Relaxed structures: Sc(0001) on Ta2C(0001) (anti-CdI2 structure)

The metal film is strained to fit the substrate, and the learned potential PET-MAD placed it. DFT then relaxed the substrate's upper half and the film's two nearest planes, with the rest of the film rigid.

The strained film alone (48 Sc atoms), relaxed in r2SCAN+rVV10:
48
Lattice="3.1028 -10.7485 0 10.8599 -2.6871 0 0 0 28.9668" pbc="T T F"
Sc 7.899 -10.443 15.544
Sc 11.781 -6.416 15.5
Sc 13.317 -11.798 15.56
Sc 11.002 -9.566 15.571
Sc 5.576 -8.211 15.554
Sc 8.68 -7.316 15.583
Sc 6.346 -5.079 15.605
Sc 9.453 -4.194 15.572
Sc 4.03 -2.833 15.593
Sc 7.117 -1.945 15.58
Sc 1.7 -0.594 15.576
Sc 3.24 -5.965 15.666
Sc 9.704 -10.9 18.169
Sc 12.801 -10.015 18.184
Sc 4.274 -9.553 18.158
Sc 7.382 -8.659 18.161
Sc 10.495 -7.764 18.162
Sc 5.056 -6.423 18.183
Sc 8.163 -5.531 18.177
Sc 11.266 -4.631 18.164
Sc 2.724 -4.169 18.17
Sc 5.83 -3.29 18.181
Sc 8.931 -2.399 18.159
Sc 3.506 -1.034 18.172
Sc 13.33 -11.794 20.851
Sc 7.9 -10.45 20.851
Sc 11.003 -9.555 20.851
Sc 5.573 -8.211 20.851
Sc 8.676 -7.316 20.851
Sc 11.779 -6.42 20.851
Sc 3.246 -5.972 20.851
Sc 6.349 -5.076 20.851
Sc 9.451 -4.181 20.851
Sc 4.022 -2.837 20.851
Sc 7.124 -1.941 20.851
Sc 1.695 -0.598 20.851
Sc 9.71 -10.898 23.443
Sc 12.813 -10.003 23.443
Sc 4.28 -9.555 23.443
Sc 7.383 -8.659 23.443
Sc 10.486 -7.763 23.443
Sc 5.056 -6.42 23.443
Sc 8.159 -5.524 23.443
Sc 11.262 -4.628 23.443
Sc 2.729 -4.181 23.443
Sc 5.832 -3.285 23.443
Sc 8.934 -2.389 23.443
Sc 3.505 -1.046 23.443

The substrate's slab alone (26 C and 52 Ta atoms), relaxed in r2SCAN+rVV10:
78
Lattice="3.1028 -10.7485 0 10.8599 -2.6871 0 0 0 28.9668" pbc="T T F"
Ta 12.413 -12.541 5.5
Ta 4.656 -9.853 5.5
Ta 7.758 -9.854 5.5
Ta 10.861 -9.854 5.5
Ta 3.104 -7.166 5.5
Ta 6.207 -7.166 5.5
Ta 9.31 -7.166 5.5
Ta 1.553 -4.479 5.5
Ta 4.656 -4.479 5.5
Ta 7.758 -4.479 5.5
Ta 10.861 -4.479 5.5
Ta 3.104 -1.792 5.5
Ta 6.207 -1.792 5.5
C 6.206 -10.749 6.71
C 9.309 -10.749 6.71
C 12.412 -10.749 6.71
C 4.655 -8.062 6.71
C 7.758 -8.062 6.71
C 10.861 -8.062 6.71
C 3.103 -5.375 6.71
C 6.206 -5.375 6.71
C 9.309 -5.375 6.71
C 1.552 -2.687 6.71
C 4.655 -2.688 6.71
C 7.758 -2.688 6.71
C 0.001 0 6.71
Ta 7.757 -11.644 7.956
Ta 10.86 -11.644 7.956
Ta 3.103 -8.957 7.956
Ta 6.206 -8.957 7.956
Ta 9.309 -8.957 7.956
Ta 12.411 -8.957 7.956
Ta 4.654 -6.27 7.956
Ta 7.757 -6.27 7.956
Ta 10.86 -6.27 7.956
Ta 3.103 -3.583 7.956
Ta 6.206 -3.583 7.956
Ta 9.309 -3.583 7.956
Ta 1.551 -0.896 7.956
Ta 12.413 -12.539 10.43
Ta 4.656 -9.852 10.43
Ta 7.759 -9.852 10.43
Ta 10.861 -9.852 10.43
Ta 3.104 -7.165 10.43
Ta 6.207 -7.165 10.43
Ta 9.31 -7.165 10.43
Ta 1.553 -4.478 10.43
Ta 4.656 -4.478 10.43
Ta 7.759 -4.478 10.43
Ta 10.861 -4.478 10.43
Ta 3.104 -1.791 10.43
Ta 6.207 -1.791 10.43
C 3.104 -10.748 11.673
C 6.207 -10.748 11.673
C 9.31 -10.748 11.673
C 12.413 -10.748 11.673
C 4.656 -8.061 11.673
C 7.758 -8.061 11.673
C 10.861 -8.061 11.673
C 3.104 -5.373 11.673
C 6.207 -5.373 11.673
C 9.31 -5.373 11.673
C 1.553 -2.686 11.673
C 4.656 -2.686 11.673
C 7.758 -2.686 11.673
Ta 7.758 -11.643 12.883
Ta 10.861 -11.643 12.883
Ta 3.104 -8.956 12.883
Ta 6.207 -8.956 12.883
Ta 9.31 -8.956 12.883
Ta 12.413 -8.956 12.883
Ta 4.656 -6.269 12.883
Ta 7.758 -6.269 12.883
Ta 10.861 -6.269 12.883
Ta 3.104 -3.582 12.883
Ta 6.207 -3.582 12.883
Ta 9.31 -3.582 12.883
Ta 1.553 -0.895 12.883

The strained film alone (48 Sc atoms), relaxed in r2SCAN+rVV10:
48
Lattice="3.1028 -10.7485 0 10.8599 -2.6871 0 0 0 28.9668" pbc="T T F"
Sc 13.33 -11.801 15.013
Sc 7.9 -10.458 15.013
Sc 11.003 -9.562 15.013
Sc 5.573 -8.218 15.013
Sc 8.676 -7.323 15.013
Sc 11.778 -6.427 15.013
Sc 3.246 -5.979 15.013
Sc 6.349 -5.083 15.013
Sc 9.451 -4.188 15.013
Sc 4.021 -2.844 15.013
Sc 7.124 -1.948 15.013
Sc 1.694 -0.605 15.013
Sc 9.71 -10.906 17.607
Sc 12.813 -10.011 17.607
Sc 4.28 -9.563 17.607
Sc 7.383 -8.667 17.607
Sc 10.486 -7.771 17.607
Sc 5.056 -6.428 17.607
Sc 8.158 -5.532 17.607
Sc 11.261 -4.636 17.607
Sc 2.729 -4.188 17.607
Sc 5.831 -3.293 17.607
Sc 8.934 -2.397 17.607
Sc 3.504 -1.053 17.607
Sc 13.328 -11.803 20.299
Sc 7.898 -10.46 20.299
Sc 11.001 -9.564 20.299
Sc 5.571 -8.221 20.299
Sc 8.674 -7.325 20.299
Sc 11.777 -6.429 20.299
Sc 3.244 -5.981 20.299
Sc 6.347 -5.086 20.299
Sc 9.45 -4.19 20.299
Sc 4.02 -2.846 20.299
Sc 7.122 -1.951 20.299
Sc 1.693 -0.607 20.299
Sc 9.708 -10.908 22.891
Sc 12.811 -10.012 22.891
Sc 4.278 -9.564 22.891
Sc 7.381 -8.669 22.891
Sc 10.484 -7.773 22.891
Sc 5.054 -6.429 22.891
Sc 8.157 -5.534 22.891
Sc 11.26 -4.638 22.891
Sc 2.727 -4.19 22.891
Sc 5.83 -3.294 22.891
Sc 8.932 -2.399 22.891
Sc 3.503 -1.055 22.891
